Relaxed surfaces of CoRu3Te3Sb9 (R3)

Miller indices refer to the conventional cell with roughly a = 13.1 Å, c = 8.1 Å. A slab's termination, or an adsorbate's site, needn't be the most stable one. Unless it was free, the lattice is the bulk crystal's, which may come from another functional.

A (02-21) slab (3 Co, 9 Ru, 27 Sb and 9 Te atoms), relaxed in r2SCAN with the first 16 atoms held:
48
Lattice="9.2793 0 0 -0.0398 9.2793 0 0 0 26.896" pbc="T T F"
Sb 7.839 3.074 11.85
Sb 1.428 2.997 11.876
Te 1.428 6.083 11.909
Sb 7.791 6.089 11.87
Te 3.163 9.198 13.288
Sb 6.249 9.231 13.275
Sb 4.636 6.06 13.4
Sb 4.675 3.192 13.477
Ru 2.373 2.256 14.172
Ru 6.978 2.257 14.208
Co 2.32 6.93 14.174
Ru 6.994 6.932 14.207
Sb 0.043 1.449 15.024
Sb 1.56 4.611 15.046
Sb 7.824 4.591 15.011
Te 0.055 7.812 15.03
Sb 3.327 1.389 7.221
Sb 3.129 7.774 7.176
Sb 6.019 7.817 7.249
Te 6.261 1.491 7.279
Te 7.819 4.56 8.475
Sb 1.468 4.606 8.813
Sb -0.009 7.912 9.128
Sb 9.27 1.367 9.171
Ru 2.369 2.337 9.497
Ru 6.985 6.91 9.505
Co 6.983 2.304 9.593
Ru 2.286 6.886 9.572
Sb 4.657 6.089 10.346
Sb 3.2 9.242 10.261
Te 4.714 3.191 10.372
Sb 6.154 9.262 10.376
Sb 3.155 1.432 16.508
Te 6.079 1.397 16.494
Sb 3.193 7.717 16.452
Sb 6.069 7.658 16.488
Sb 0.022 1.405 18.041
Te 7.863 4.538 18.039
Sb 1.581 4.576 17.985
Sb 0.044 7.825 18.09
Co 6.918 2.206 18.617
Ru 2.396 6.932 18.74
Ru 6.954 6.949 18.733
Ru 2.428 2.225 18.776
Sb 4.68 5.998 19.307
Te 4.756 3.184 19.442
Sb 3.203 9.208 19.598
Sb 6.212 9.253 19.595

A (02-21) slab (3 Co, 9 Ru, 27 Sb and 9 Te atoms), relaxed in r2SCAN with the first 16 atoms held:
48
Lattice="9.2793 0 0 -0.0398 9.2793 0 0 0 26.9731" pbc="T T F"
Sb 6.249 9.231 11.85
Te 3.163 9.198 11.862
Sb 4.636 6.06 11.975
Sb 4.675 3.192 12.052
Ru 2.373 2.256 12.746
Co 2.32 6.93 12.748
Ru 6.978 2.257 12.783
Ru 6.994 6.932 12.781
Sb 0.043 1.449 13.599
Sb 1.56 4.611 13.621
Sb 7.824 4.591 13.586
Te 0.055 7.812 13.605
Sb 3.191 1.43 15.084
Te 6.107 1.423 15.124
Sb 6.068 7.617 15.091
Sb 3.199 7.693 15.064
Te 7.742 4.521 7.177
Sb 1.508 4.59 7.33
Sb -0.02 7.868 7.702
Sb 9.239 1.375 7.753
Ru 2.285 2.338 8.231
Ru 7.003 6.815 8.187
Co 7.037 2.36 8.301
Ru 2.237 6.836 8.269
Sb 3.181 9.223 8.838
Te 4.699 3.158 8.943
Sb 6.141 9.252 8.903
Sb 4.625 6.071 8.966
Sb 1.434 3.031 10.48
Sb 7.843 3.113 10.479
Te 1.416 6.072 10.526
Sb 7.752 6.067 10.453
Sb 1.604 4.533 16.521
Te 7.87 4.509 16.542
Sb 0.031 1.371 16.643
Sb 0.038 7.793 16.717
Co 7.001 2.245 17.316
Ru 2.363 6.846 17.441
Ru 2.372 2.23 17.474
Ru 7.006 6.847 17.452
Sb 4.688 5.933 17.817
Te 4.749 3.197 18.139
Sb 3.261 9.201 18.104
Sb 6.186 9.236 18.209
Sb 7.746 2.91 19.719
Sb 1.349 3.072 19.731
Sb 7.831 5.857 19.76
Te 1.444 5.995 19.796

A (10-11) slab (2 Co, 6 Ru, 18 Sb and 6 Te atoms), relaxed in r2SCAN with the first 11 atoms held:
32
Lattice="8.0247 0 0 -2.6595 7.5711 0 0 0 26.5092" pbc="T T F"
Ru 4.064 0.028 11.551
Ru -1.32 3.801 11.576
Sb 0.148 1.916 12.551
Te 3.741 6.961 12.583
Sb 0.029 5.719 12.724
Sb 3.661 1.316 13.785
Te 5.328 3.71 13.818
Ru 1.364 1.968 14.837
Te 1.734 4.574 14.795
Co 4.047 5.711 14.815
Sb -1.691 6.929 14.886
Sb -1.643 5.185 7.236
Te 2.596 0.052 7.324
Te 7.059 0.823 8.176
Ru 4.094 5.789 8.351
Co 1.315 1.872 8.485
Sb 3.33 3.341 8.557
Sb 0.065 3.915 9.336
Sb 1.742 6.267 9.349
Sb 5.219 2.032 10.321
Sb 5.439 5.78 10.465
Sb 1.74 0.644 10.552
Sb 5.452 0.105 15.884
Sb 7.121 2.445 15.949
Sb -0.068 5.824 16.984
Sb 2.69 2.037 17.114
Sb 4.382 4.527 17.112
Ru -1.274 3.764 18.048
Ru 4.152 0.028 18.07
Sb 5.46 1.884 19.034
Te 1.039 3.228 19.226
Sb 2.729 5.616 19.227

A (12-32) slab (4 Co, 12 Ru, 36 Sb and 12 Te atoms), relaxed in r2SCAN with the first 22 atoms held:
64
Lattice="9.2793 0 0 -4.5999 14.653 0 0 0 26.3384" pbc="T T F"
Sb 0.075 2.583 11.113
Te 3.243 7.231 11.225
Sb 6.329 7.23 11.19
Sb 0.076 12.209 11.303
Ru 2.378 2.986 12.23
Ru 7.052 2.951 12.22
Te 0.135 8.454 13.086
Sb -3 13.319 13.194
Sb 3.264 13.279 13.202
Sb 4.722 3.508 13.252
Sb -1.409 4.913 13.735
Ru -2.206 7.396 13.665
Co 2.399 7.364 13.657
Sb 3.279 9.802 13.655
Sb 6.147 9.804 13.736
Te 1.507 4.948 13.753
Sb 1.689 1.378 14.128
Sb 0.115 11.385 14.051
Te 7.882 1.38 14.163
Sb 4.715 6.358 14.241
Ru -2.187 11.752 15.158
Ru 2.418 11.787 15.168
Te 4.788 5.517 7.181
Sb -1.327 10.405 7.32
Sb 1.567 10.37 7.281
Sb 3.309 1.994 7.949
Ru 2.493 4.453 7.876
Te 6.22 2.081 7.952
Co 6.943 4.485 8.009
Sb 1.465 6.783 7.999
Sb -1.309 6.741 8.067
Sb 4.742 8.278 8.312
Te -1.443 13.118 8.328
Sb 1.512 13.085 8.288
Sb 0.04 3.842 8.487
Ru -2.264 8.841 9.245
Ru 2.458 8.794 9.26
Te -4.488 14.376 9.935
Sb 0.104 9.435 10.244
Sb 3.257 4.42 10.267
Sb 6.194 4.5 10.328
Sb 3.251 0.988 10.743
Co -2.223 13.219 10.749
Ru 2.446 13.262 10.713
Sb 6.14 1.008 10.79
Te -3.125 10.826 10.802
Sb 3.254 10.787 10.774
Sb 4.742 12.417 16.043
Sb -1.37 7.461 16.149
Sb 1.624 7.553 16.113
Te 4.771 2.603 16.161
Sb -1.29 13.85 16.319
Co 7.089 1.515 16.432
Ru 2.371 1.522 16.538
Te 1.487 13.869 16.542
Sb 7.915 3.94 16.557
Sb 1.516 3.973 16.64
Sb 4.743 5.486 16.987
Sb 0.05 0.554 17.151
Te -1.321 10.212 17.17
Sb 1.609 10.253 17.172
Ru 2.362 5.952 17.935
Ru 7.119 5.907 17.972
Sb 0.107 5.991 18.996

A (3-2-12) slab (4 Co, 12 Ru, 36 Sb and 12 Te atoms), relaxed in r2SCAN with the first 26 atoms held:
64
Lattice="9.2793 0 0 4.5999 14.653 0 0 0 26.2348" pbc="T T F"
Sb 9.355 3.523 11.129
Te 4.735 8.397 11.14
Sb 7.83 11.613 11.625
Te 10.747 11.62 11.665
Sb 1.689 0.385 11.963
Te 7.882 0.358 11.986
Ru 2.378 2.867 12.119
Ru 7.052 2.855 12.085
Sb 3.224 5.335 12.141
Sb 6.239 5.365 12.169
Sb 7.879 8.746 12.561
Sb 10.747 8.682 12.611
Sb 4.722 2.36 13.149
Sb 4.676 12.07 13.086
Co 11.639 13.14 13.545
Ru 7.034 13.152 13.575
Sb 4.715 9.374 14.067
Te 9.374 14.248 14.078
Te 1.507 2.818 14.603
Sb 7.87 2.811 14.563
Te 3.243 6.209 14.924
Sb 6.329 6.236 14.901
Ru 11.692 8.706 15.023
Ru 7.017 8.719 15.057
Sb 7.863 11.186 15.079
Sb 10.879 11.216 15.107
Sb 4.634 0.607 7.51
Ru 7.092 1.514 7.817
Co 2.346 1.468 7.991
Te 9.443 2.624 8.107
Sb 9.307 12.604 8.432
Sb 3.305 5.722 8.627
Te 6.207 5.762 8.734
Te 7.839 9.153 8.914
Sb 10.842 9.277 9.092
Sb 12.48 14.141 9.105
Ru 7.07 11.628 9.249
Sb 6.155 14.132 9.2
Ru 11.554 11.701 9.297
Sb 3.28 2.942 9.686
Sb 6.155 2.863 9.692
Sb 4.677 11.155 10.181
Sb 9.306 6.31 10.562
Ru 2.378 7.292 10.566
Co 7.03 7.283 10.651
Sb 12.539 14.591 15.445
Sb 6.128 14.573 15.523
Sb 9.361 7.993 15.706
Sb 4.707 3.274 16.037
Co 2.396 4.33 16.4
Ru 7.045 4.358 16.556
Te 9.422 5.485 16.856
Sb 4.788 0.584 17.019
Sb 3.171 8.665 17.55
Te 6.089 8.688 17.551
Sb 7.958 2.373 17.942
Te 7.955 12.124 17.886
Sb 10.858 12.103 17.863
Ru 11.757 14.544 17.876
Ru 7.002 14.594 17.882
Sb 1.652 2.462 18.054
Sb 3.094 5.788 18.437
Sb 5.966 5.895 18.372
Sb 4.74 14.088 18.742
